Relaxed structures: Fm-3m CeO2(111) on R-3m Sb2Te3(0001)

4 cells of CeO2(111) on 3 of Sb2Te3(0001), with [1-10] along [10-10]; the film is strained by −3.3% and −3.3% in the plane and +4.2% along its normal. The learned potential PET-MAD placed the film on the substrate, for up to three pairs of terminations. DFT then relaxed up to 6 Å on each side of the interface, with the rest of the substrate held and the rest of the film rigid, and the same atoms of each slab alone.

The interface (24 Ce, 48 O, 18 Sb and 27 Te atoms), relaxed in r2SCAN+rVV10:
117
Lattice="0 7.4168 0 -6.4231 -3.7084 0 0 0 64" pbc="T T F"
Te -4.277 0 7.585
Te -6.418 3.709 7.585
Te -2.136 3.709 7.585
Sb -4.278 -2.469 9.276
Sb -6.419 1.239 9.276
Sb -2.137 1.239 9.276
Te -6.421 -1.234 11.248
Te -2.139 -1.234 11.248
Te -4.28 2.474 11.248
Sb -4.282 0 13.216
Sb 0 0 13.216
Sb -2.141 3.708 13.216
Te -4.282 -2.472 14.917
Te -2.141 1.236 14.917
Te 0 4.944 14.917
Te -2.141 -1.236 17.946
Te -4.282 2.472 17.946
Te 0 2.472 17.946
Sb -4.282 0 19.647
Sb 0 0 19.647
Sb -2.141 3.708 19.647
Te -4.282 -2.472 21.621
Te -2.141 1.236 21.621
Te 0 4.944 21.621
Sb -2.141 -1.236 23.595
Sb -4.282 2.472 23.595
Sb 0 2.472 23.595
Te -4.282 0 25.296
Te 0 0 25.296
Te -2.141 3.708 25.296
Te -4.282 -2.472 28.325
Te -2.141 1.236 28.325
Te 0 4.944 28.325
Sb -2.141 -1.236 30.026
Sb -4.282 2.472 30.026
Sb 0 2.472 30.026
Te -4.253 -0.007 31.979
Te -0.005 0.024 31.989
Te -2.152 3.689 32.002
Sb -2.132 1.242 33.944
Sb -4.279 4.936 33.975
Sb -0.004 4.94 33.972
Te -6.413 -1.186 35.65
Te -2.095 6.125 35.646
Te -4.32 2.469 35.654
O -6.005 -2.403 38.549
O -6.02 1.326 38.532
O -2.771 3.196 38.535
O -2.827 -0.484 38.554
Ce -4.943 -0.516 39.378
Ce -1.731 1.339 39.384
Ce -4.941 3.188 39.36
Ce -1.727 5.042 39.365
O -3.876 1.349 40.203
O -0.652 3.188 40.203
O -3.864 5.043 40.193
O -0.663 6.891 40.197
O -4.935 -0.517 41.769
O -1.728 1.336 41.769
O -4.942 3.195 41.771
O -1.726 5.041 41.771
Ce -3.869 1.339 42.608
Ce -0.656 3.191 42.609
Ce -3.867 5.044 42.604
Ce -0.656 6.898 42.605
O -6.01 -2.371 43.433
O -2.797 -0.517 43.433
O -6.008 1.336 43.434
O -2.797 3.19 43.434
O -3.867 1.337 45.038
O -0.656 3.191 45.038
O -3.867 5.045 45.038
O -0.656 6.899 45.038
Ce -6.008 -2.372 45.865
Ce -2.797 -0.518 45.865
Ce -6.008 1.336 45.865
Ce -2.797 3.19 45.865
O -4.938 -0.518 46.693
O -1.726 1.336 46.693
O -4.938 3.19 46.693
O -1.726 5.044 46.693
O -6.008 -2.371 48.298
O -2.797 -0.517 48.298
O -6.008 1.337 48.298
O -2.797 3.191 48.298
Ce -4.938 -0.518 49.126
Ce -1.726 1.336 49.126
Ce -4.938 3.19 49.126
Ce -1.726 5.044 49.126
O -3.868 1.336 49.954
O -0.656 3.19 49.954
O -3.868 5.044 49.954
O -0.656 6.898 49.954
O -4.938 -0.519 51.544
O -1.726 1.335 51.544
O -4.938 3.189 51.544
O -1.726 5.043 51.544
Ce -3.868 1.334 52.364
Ce -0.656 3.188 52.364
Ce -3.868 5.043 52.364
Ce -0.656 6.897 52.364
O -6.008 -2.375 53.205
O -2.796 -0.521 53.205
O -6.008 1.333 53.205
O -2.796 3.187 53.205
O -3.865 1.334 54.787
O -0.653 3.188 54.787
O -3.865 5.042 54.787
O -0.653 6.896 54.787
Ce -6.005 -2.377 55.618
Ce -2.793 -0.523 55.618
Ce -6.005 1.331 55.618
Ce -2.793 3.185 55.618
O -4.934 -0.523 56.452
O -1.723 1.332 56.452
O -4.934 3.186 56.452
O -1.723 5.04 56.452

The strained slab of Fm-3m CeO2(111) alone (24 Ce and 48 O atoms), relaxed in r2SCAN+rVV10:
72
Lattice="0 7.4168 0 -6.4231 -3.7084 0 0 0 32" pbc="T T F"
O -6.003 -2.367 7.04
O -2.791 -0.512 7.04
O -6.003 1.342 7.04
O -2.791 3.196 7.04
Ce -4.932 -0.512 7.874
Ce -1.721 1.342 7.874
Ce -4.932 3.196 7.874
Ce -1.721 5.05 7.874
O -3.862 1.342 8.704
O -0.65 3.196 8.704
O -3.862 5.05 8.704
O -0.65 6.904 8.704
O -4.932 -0.515 10.276
O -1.72 1.34 10.276
O -4.932 3.194 10.276
O -1.72 5.048 10.276
Ce -3.861 1.34 11.114
Ce -0.649 3.194 11.114
Ce -3.861 5.048 11.114
Ce -0.649 6.902 11.114
O -6.002 -2.369 11.939
O -2.791 -0.515 11.939
O -6.002 1.339 11.939
O -2.791 3.194 11.939
O -3.861 1.338 13.544
O -0.649 3.192 13.544
O -3.861 5.046 13.544
O -0.649 6.9 13.544
Ce -6.002 -2.372 14.371
Ce -2.79 -0.518 14.371
Ce -6.002 1.337 14.371
Ce -2.79 3.191 14.371
O -4.931 -0.518 15.199
O -1.72 1.336 15.199
O -4.931 3.191 15.199
O -1.72 5.045 15.199
O -6.002 -2.371 16.804
O -2.79 -0.517 16.804
O -6.002 1.338 16.804
O -2.79 3.192 16.804
Ce -4.931 -0.518 17.632
Ce -1.72 1.337 17.632
Ce -4.931 3.191 17.632
Ce -1.72 5.045 17.632
O -3.861 1.336 18.46
O -0.649 3.191 18.46
O -3.861 5.045 18.46
O -0.649 6.899 18.46
O -4.931 -0.519 20.05
O -1.72 1.336 20.05
O -4.931 3.19 20.05
O -1.72 5.044 20.05
Ce -3.861 1.335 20.87
Ce -0.65 3.189 20.87
Ce -3.861 5.043 20.87
Ce -0.65 6.898 20.87
O -6.001 -2.374 21.71
O -2.789 -0.52 21.71
O -6.001 1.334 21.71
O -2.789 3.188 21.71
O -3.858 1.334 23.293
O -0.646 3.189 23.293
O -3.858 5.043 23.293
O -0.646 6.897 23.293
Ce -5.998 -2.377 24.124
Ce -2.787 -0.522 24.124
Ce -5.998 1.332 24.124
Ce -2.787 3.186 24.124
O -4.928 -0.522 24.958
O -1.717 1.332 24.958
O -4.928 3.186 24.958
O -1.717 5.041 24.958
